Relaxed structures from a DFT study of the reaction Zn* + BBr3(g) → [1 B in Zn's place, with 1 Br adsorbed]* + ZnBr2(g) at a top Zn atom (originally bonded to 3 O) on bare wurtzite ZnO(10-10)

They can include metastable forms and reference structures, such as a clean host or a free molecule. Learned potentials proposed many of the starting structures, and made any amorphous part.

A slab (64 O and 64 Zn atoms), relaxed in r2SCAN+rVV10 with the first 64 atoms held:
128
Lattice="12.232 0 0 -5.4269 10.9622 0 0 0 30" pbc="T T F"
O 2.527 0.332 6
O 8.643 0.332 6
O 4.228 3.072 6
O 10.344 3.072 6
O -0.187 5.813 6
O 5.929 5.813 6
O 1.514 8.554 6
O 7.63 8.554 6
Zn 0.992 1.289 6.344
Zn 7.108 1.289 6.344
Zn 2.693 4.03 6.344
Zn 8.809 4.03 6.344
Zn -1.722 6.77 6.344
Zn 4.394 6.77 6.344
Zn -0.02 9.511 6.344
Zn 6.096 9.511 6.344
Zn 3.892 1.382 6.815
Zn 10.008 1.382 6.815
Zn -0.522 4.123 6.815
Zn 5.593 4.123 6.815
Zn 1.179 6.863 6.815
Zn 7.295 6.863 6.815
Zn -3.236 9.604 6.815
Zn 2.88 9.604 6.815
O 5.562 0.35 6.964
O 11.678 0.35 6.964
O 1.147 3.091 6.964
O 7.263 3.091 6.964
O 2.848 5.832 6.964
O 8.964 5.832 6.964
O -1.566 8.572 6.964
O 4.55 8.572 6.964
O 3.349 1.715 8.765
O 9.465 1.715 8.765
O -1.066 4.455 8.765
O 5.05 4.455 8.765
O 0.635 7.196 8.765
O 6.751 7.196 8.765
O -3.779 9.936 8.765
O 2.336 9.936 8.765
Zn 6.102 0.01 8.878
Zn 12.218 0.01 8.878
Zn 1.687 2.75 8.878
Zn 7.803 2.75 8.878
Zn 3.389 5.491 8.878
Zn 9.505 5.491 8.878
Zn -1.026 8.231 8.878
Zn 5.09 8.231 8.878
Zn 3.021 0.02 9.675
Zn 9.136 0.02 9.675
Zn 4.722 2.76 9.675
Zn 10.838 2.76 9.675
Zn 0.307 5.501 9.675
Zn 6.423 5.501 9.675
Zn 2.008 8.242 9.675
Zn 8.124 8.242 9.675
O 0.285 1.722 9.758
O 6.401 1.722 9.758
O 1.986 4.463 9.758
O 8.102 4.463 9.758
O -2.428 7.203 9.758
O 3.688 7.203 9.758
O -0.727 9.944 9.758
O 5.389 9.944 9.758
O 2.491 0.351 11.558
O 8.608 0.353 11.559
Zn 0.814 1.394 11.641
Zn 6.928 1.393 11.642
O 4.194 3.091 11.559
O 10.309 3.091 11.558
Zn 2.517 4.134 11.641
Zn 8.631 4.131 11.642
O -0.223 5.833 11.559
O 5.893 5.832 11.558
Zn -1.9 6.873 11.641
Zn 4.216 6.875 11.642
O 1.481 8.573 11.559
O 7.596 8.572 11.558
Zn -0.198 9.613 11.642
Zn 5.918 9.613 11.642
Zn 3.894 1.378 12.439
Zn 10.011 1.379 12.439
Zn -0.521 4.12 12.439
Zn 5.594 4.12 12.44
Zn 1.18 6.86 12.439
Zn 7.296 6.859 12.438
Zn -3.235 9.601 12.437
Zn 2.881 9.602 12.439
O 5.557 0.345 12.554
O 11.675 0.347 12.554
O 1.142 3.089 12.552
O 7.257 3.087 12.555
O 2.844 5.828 12.554
O 8.958 5.826 12.553
O -1.572 8.567 12.553
O 4.545 8.569 12.555
O -3.772 9.935 14.35
O 3.352 1.716 14.35
O 9.47 1.713 14.352
O -1.065 4.455 14.351
O 5.051 4.457 14.35
O 0.642 7.197 14.351
O 6.759 7.196 14.351
O 2.342 9.936 14.352
Zn 6.099 0.007 14.502
Zn 12.218 0.009 14.501
Zn 7.801 2.748 14.504
Zn 1.684 2.754 14.499
Zn 3.381 5.493 14.501
Zn 9.496 5.49 14.501
Zn -1.027 8.231 14.501
Zn 5.09 8.23 14.504
Zn -1.214 2.653 14.971
Zn 4.9 2.654 14.968
Zn 0.48 5.395 14.971
Zn 6.598 5.393 14.971
Zn -3.925 8.133 14.969
Zn 2.191 8.133 14.971
Zn -2.226 10.877 14.969
Zn 3.89 10.873 14.97
O 0.323 1.7 15.319
O 6.434 1.698 15.32
O 2.018 4.442 15.321
O 8.133 4.439 15.321
O -2.39 7.177 15.321
O 3.726 7.179 15.324
O -0.693 9.92 15.322
O 5.426 9.92 15.321

A slab (1 B, 1 Br, 64 O and 63 Zn atoms), relaxed in r2SCAN+rVV10 with the first 64 atoms held:
129
Lattice="12.232 0 0 -5.4269 10.9622 0 0 0 30" pbc="T T F"
O 2.527 0.332 6
O 8.643 0.332 6
O 4.228 3.072 6
O 10.344 3.072 6
O -0.187 5.813 6
O 5.929 5.813 6
O 1.514 8.554 6
O 7.63 8.554 6
Zn 0.992 1.289 6.344
Zn 7.108 1.289 6.344
Zn 2.693 4.03 6.344
Zn 8.809 4.03 6.344
Zn -1.722 6.77 6.344
Zn 4.394 6.77 6.344
Zn -0.02 9.511 6.344
Zn 6.096 9.511 6.344
Zn 3.892 1.382 6.815
Zn 10.008 1.382 6.815
Zn -0.522 4.123 6.815
Zn 5.593 4.123 6.815
Zn 1.179 6.863 6.815
Zn 7.295 6.863 6.815
Zn -3.236 9.604 6.815
Zn 2.88 9.604 6.815
O 5.562 0.35 6.964
O 11.678 0.35 6.964
O 1.147 3.091 6.964
O 7.263 3.091 6.964
O 2.848 5.832 6.964
O 8.964 5.832 6.964
O -1.566 8.572 6.964
O 4.55 8.572 6.964
O 3.349 1.715 8.765
O 9.465 1.715 8.765
O -1.066 4.455 8.765
O 5.05 4.455 8.765
O 0.635 7.196 8.765
O 6.751 7.196 8.765
O -3.779 9.936 8.765
O 2.336 9.936 8.765
Zn 6.102 0.01 8.878
Zn 12.218 0.01 8.878
Zn 1.687 2.75 8.878
Zn 7.803 2.75 8.878
Zn 3.389 5.491 8.878
Zn 9.505 5.491 8.878
Zn -1.026 8.231 8.878
Zn 5.09 8.231 8.878
Zn 3.021 0.02 9.675
Zn 9.136 0.02 9.675
Zn 4.722 2.76 9.675
Zn 10.838 2.76 9.675
Zn 0.307 5.501 9.675
Zn 6.423 5.501 9.675
Zn 2.008 8.242 9.675
Zn 8.124 8.242 9.675
O 0.285 1.722 9.758
O 6.401 1.722 9.758
O 1.986 4.463 9.758
O 8.102 4.463 9.758
O -2.428 7.203 9.758
O 3.688 7.203 9.758
O -0.727 9.944 9.758
O 5.389 9.944 9.758
O 7.599 8.577 11.538
O 2.488 0.344 11.571
O 8.63 0.352 11.566
Zn 6.946 1.401 11.643
O 4.194 3.091 11.563
O 10.321 3.081 11.565
Zn 2.519 4.129 11.646
Zn 8.635 4.099 11.623
O -0.227 5.835 11.564
O 5.874 5.816 11.591
Zn -1.892 6.878 11.621
Zn 4.194 6.874 11.648
O 1.498 8.564 11.567
Zn -0.179 9.612 11.622
Zn 5.926 9.623 11.636
Zn 0.82 1.4 11.651
Zn 7.305 6.855 12.339
Zn -0.523 4.124 12.447
Zn 2.896 9.603 12.45
O 5.577 0.332 12.511
Zn 3.908 1.365 12.486
Zn 10.037 1.366 12.462
O 7.259 3.1 12.547
Zn 5.571 4.086 12.51
O 8.946 5.822 12.495
Zn 1.144 6.878 12.472
O -1.58 8.581 12.506
Zn -3.239 9.623 12.462
O 11.702 0.328 12.579
O 1.131 3.099 12.555
O 2.81 5.842 12.556
O 4.572 8.562 12.564
O 3.41 1.736 14.319
O -3.989 9.464 14.337
O 2.308 9.95 14.342
Zn 6.064 0.047 14.445
O 9.463 1.772 14.352
O -1.111 4.504 14.373
O 5.096 4.531 14.424
Zn 9.448 5.514 14.416
O 0.489 7.263 14.385
O 6.974 7.393 14.417
Zn 1.745 2.725 14.497
Zn 7.771 2.801 14.507
Zn 3.385 5.505 14.491
Zn 5.097 8.307 14.513
Zn -1.203 8.368 14.451
Zn 6.83 10.873 14.536
B 8.197 8.116 14.618
Zn -1.17 2.651 14.937
Zn 0.474 5.427 14.936
O -2.896 7.429 14.928
Zn 2.117 8.14 14.947
Zn 6.62 5.522 14.98
Zn 3.824 10.939 14.975
O 0.347 1.65 15.238
O 6.393 1.741 15.234
O 3.707 7.229 15.245
Zn 4.823 2.791 15.314
O 1.991 4.464 15.265
O 8.121 4.509 15.316
O -0.731 9.95 15.335
O 5.352 9.981 15.35
Zn 3.573 0.384 15.721
Br 3.644 2.033 17.442

A slab (1 B, 1 Br, 64 O and 63 Zn atoms), relaxed in r2SCAN+rVV10 with the first 64 atoms held:
129
Lattice="12.232 0 0 -5.4269 10.9622 0 0 0 30" pbc="T T F"
O 2.527 0.332 6
O 8.643 0.332 6
O 4.228 3.072 6
O 10.344 3.072 6
O -0.187 5.813 6
O 5.929 5.813 6
O 1.514 8.554 6
O 7.63 8.554 6
Zn 0.992 1.289 6.344
Zn 7.108 1.289 6.344
Zn 2.693 4.03 6.344
Zn 8.809 4.03 6.344
Zn -1.722 6.77 6.344
Zn 4.394 6.77 6.344
Zn -0.02 9.511 6.344
Zn 6.096 9.511 6.344
Zn 3.892 1.382 6.815
Zn 10.008 1.382 6.815
Zn -0.522 4.123 6.815
Zn 5.593 4.123 6.815
Zn 1.179 6.863 6.815
Zn 7.295 6.863 6.815
Zn -3.236 9.604 6.815
Zn 2.88 9.604 6.815
O 5.562 0.35 6.964
O 11.678 0.35 6.964
O 1.147 3.091 6.964
O 7.263 3.091 6.964
O 2.848 5.832 6.964
O 8.964 5.832 6.964
O -1.566 8.572 6.964
O 4.55 8.572 6.964
O 3.349 1.715 8.765
O 9.465 1.715 8.765
O -1.066 4.455 8.765
O 5.05 4.455 8.765
O 0.635 7.196 8.765
O 6.751 7.196 8.765
O -3.779 9.936 8.765
O 2.336 9.936 8.765
Zn 6.102 0.01 8.878
Zn 12.218 0.01 8.878
Zn 1.687 2.75 8.878
Zn 7.803 2.75 8.878
Zn 3.389 5.491 8.878
Zn 9.505 5.491 8.878
Zn -1.026 8.231 8.878
Zn 5.09 8.231 8.878
Zn 3.021 0.02 9.675
Zn 9.136 0.02 9.675
Zn 4.722 2.76 9.675
Zn 10.838 2.76 9.675
Zn 0.307 5.501 9.675
Zn 6.423 5.501 9.675
Zn 2.008 8.242 9.675
Zn 8.124 8.242 9.675
O 0.285 1.722 9.758
O 6.401 1.722 9.758
O 1.986 4.463 9.758
O 8.102 4.463 9.758
O -2.428 7.203 9.758
O 3.688 7.203 9.758
O -0.727 9.944 9.758
O 5.389 9.944 9.758
O -0.214 5.826 11.543
O 7.582 8.58 11.542
O 2.468 0.335 11.58
O 8.612 0.348 11.573
Zn 0.786 1.396 11.645
O 4.193 3.09 11.569
O 10.332 3.084 11.564
Zn 2.508 4.137 11.637
Zn 8.658 4.113 11.639
O 5.897 5.859 11.579
Zn -1.872 6.857 11.634
Zn 4.201 6.897 11.645
O 1.495 8.554 11.563
Zn -0.17 9.599 11.64
Zn 5.9 9.625 11.633
Zn 6.929 1.393 11.651
Zn 3.886 1.373 12.442
Zn 5.596 4.127 12.442
Zn 7.357 6.843 12.353
Zn -3.193 9.552 12.355
O 5.544 0.343 12.538
Zn 9.995 1.396 12.474
O 1.134 3.086 12.521
O 7.255 3.1 12.538
Zn -0.518 4.151 12.493
O 2.841 5.835 12.521
O 8.975 5.817 12.54
Zn 1.153 6.842 12.492
O -1.555 8.558 12.542
Zn 2.858 9.605 12.474
O 11.662 0.335 12.567
O 4.549 8.583 12.567
O 0.597 7.193 14.35
O 3.285 1.664 14.352
O 9.436 1.786 14.377
O -1.08 4.495 14.352
O 5.068 4.536 14.352
O 6.982 7.509 14.391
O -3.955 9.593 14.392
O 2.263 9.933 14.377
Zn 6.003 0.008 14.514
Zn 1.644 2.794 14.464
Zn 7.757 2.837 14.514
Zn -2.713 5.538 14.544
Zn 3.328 5.506 14.464
Zn -1.063 8.192 14.549
Zn 5.079 8.337 14.506
Zn 6.691 10.932 14.506
B -4.021 8.19 14.615
Zn 4.82 2.701 14.937
Zn 6.567 5.591 14.929
O -2.904 7.496 14.876
Zn -2.42 10.815 14.929
Zn -1.2 2.696 14.977
Zn 2.155 8.098 14.977
Zn 3.749 10.96 14.999
O 0.321 1.656 15.247
O 6.371 1.739 15.243
O 1.969 4.471 15.249
O 3.763 7.196 15.247
O 8.055 4.57 15.268
O -0.845 9.935 15.269
Zn 0.38 5.459 15.428
O 5.29 10.004 15.364
Br -0.914 6.274 17.186

A slab (1 B, 1 Br, 64 O and 63 Zn atoms), relaxed in r2SCAN+rVV10 with the first 64 atoms held:
129
Lattice="12.232 0 0 -5.4269 10.9622 0 0 0 30" pbc="T T F"
O 2.527 0.332 6
O 8.643 0.332 6
O 4.228 3.072 6
O 10.344 3.072 6
O -0.187 5.813 6
O 5.929 5.813 6
O 1.514 8.554 6
O 7.63 8.554 6
Zn 0.992 1.289 6.344
Zn 7.108 1.289 6.344
Zn 2.693 4.03 6.344
Zn 8.809 4.03 6.344
Zn -1.722 6.77 6.344
Zn 4.394 6.77 6.344
Zn -0.02 9.511 6.344
Zn 6.096 9.511 6.344
Zn 3.892 1.382 6.815
Zn 10.008 1.382 6.815
Zn -0.522 4.123 6.815
Zn 5.593 4.123 6.815
Zn 1.179 6.863 6.815
Zn 7.295 6.863 6.815
Zn -3.236 9.604 6.815
Zn 2.88 9.604 6.815
O 5.562 0.35 6.964
O 11.678 0.35 6.964
O 1.147 3.091 6.964
O 7.263 3.091 6.964
O 2.848 5.832 6.964
O 8.964 5.832 6.964
O -1.566 8.572 6.964
O 4.55 8.572 6.964
O 3.349 1.715 8.765
O 9.465 1.715 8.765
O -1.066 4.455 8.765
O 5.05 4.455 8.765
O 0.635 7.196 8.765
O 6.751 7.196 8.765
O -3.779 9.936 8.765
O 2.336 9.936 8.765
Zn 6.102 0.01 8.878
Zn 12.218 0.01 8.878
Zn 1.687 2.75 8.878
Zn 7.803 2.75 8.878
Zn 3.389 5.491 8.878
Zn 9.505 5.491 8.878
Zn -1.026 8.231 8.878
Zn 5.09 8.231 8.878
Zn 3.021 0.02 9.675
Zn 9.136 0.02 9.675
Zn 4.722 2.76 9.675
Zn 10.838 2.76 9.675
Zn 0.307 5.501 9.675
Zn 6.423 5.501 9.675
Zn 2.008 8.242 9.675
Zn 8.124 8.242 9.675
O 0.285 1.722 9.758
O 6.401 1.722 9.758
O 1.986 4.463 9.758
O 8.102 4.463 9.758
O -2.428 7.203 9.758
O 3.688 7.203 9.758
O -0.727 9.944 9.758
O 5.389 9.944 9.758
O 7.594 8.577 11.528
O 2.483 0.346 11.576
O 8.626 0.355 11.562
Zn 6.945 1.397 11.642
O 4.185 3.065 11.584
O 10.326 3.074 11.572
Zn 2.52 4.127 11.639
Zn 8.642 4.09 11.624
O -0.22 5.828 11.56
O 5.875 5.841 11.575
Zn -1.889 6.863 11.613
Zn 4.19 6.89 11.647
O 1.498 8.572 11.569
Zn -0.175 9.63 11.63
Zn 5.931 9.638 11.646
Zn 0.797 1.388 11.667
Zn 7.31 6.864 12.341
Zn -0.51 4.118 12.445
Zn 5.583 4.11 12.44
Zn -3.23 9.606 12.437
O 5.565 0.358 12.526
Zn 3.872 1.344 12.526
Zn 10.05 1.347 12.466
O 7.249 3.102 12.546
O 2.815 5.839 12.543
O 8.94 5.818 12.486
Zn 1.149 6.878 12.462
O -1.57 8.568 12.481
Zn 2.898 9.61 12.457
O 11.704 0.318 12.612
O 1.147 3.095 12.552
O 4.573 8.569 12.563
O 9.409 1.765 14.335
O -3.971 9.476 14.308
O 2.307 9.961 14.346
O 3.359 1.638 14.433
O 5.106 4.537 14.368
O -1.102 4.553 14.358
Zn 9.449 5.535 14.409
O 0.531 7.225 14.385
O 6.988 7.408 14.413
Zn -1.154 8.313 14.421
Zn 6.051 0.049 14.477
Zn 1.719 2.712 14.505
Zn 7.753 2.809 14.509
Zn 3.393 5.514 14.473
Zn 5.112 8.317 14.507
B -4.017 8.129 14.611
Zn -5.37 10.882 14.689
Zn -1.272 2.71 14.908
Zn 0.518 5.389 14.95
O -2.881 7.44 14.911
Zn 2.134 8.152 14.945
Zn 4.849 2.711 14.98
Zn 6.622 5.533 14.968
Zn 3.831 10.938 14.986
O 0.249 1.735 15.17
O 3.723 7.228 15.229
O -0.741 9.941 15.233
O 6.394 1.742 15.297
O 2.047 4.435 15.281
O 8.122 4.517 15.301
O 5.343 9.973 15.373
Zn 3.183 0 15.618
Br -3.653 10.895 17.4
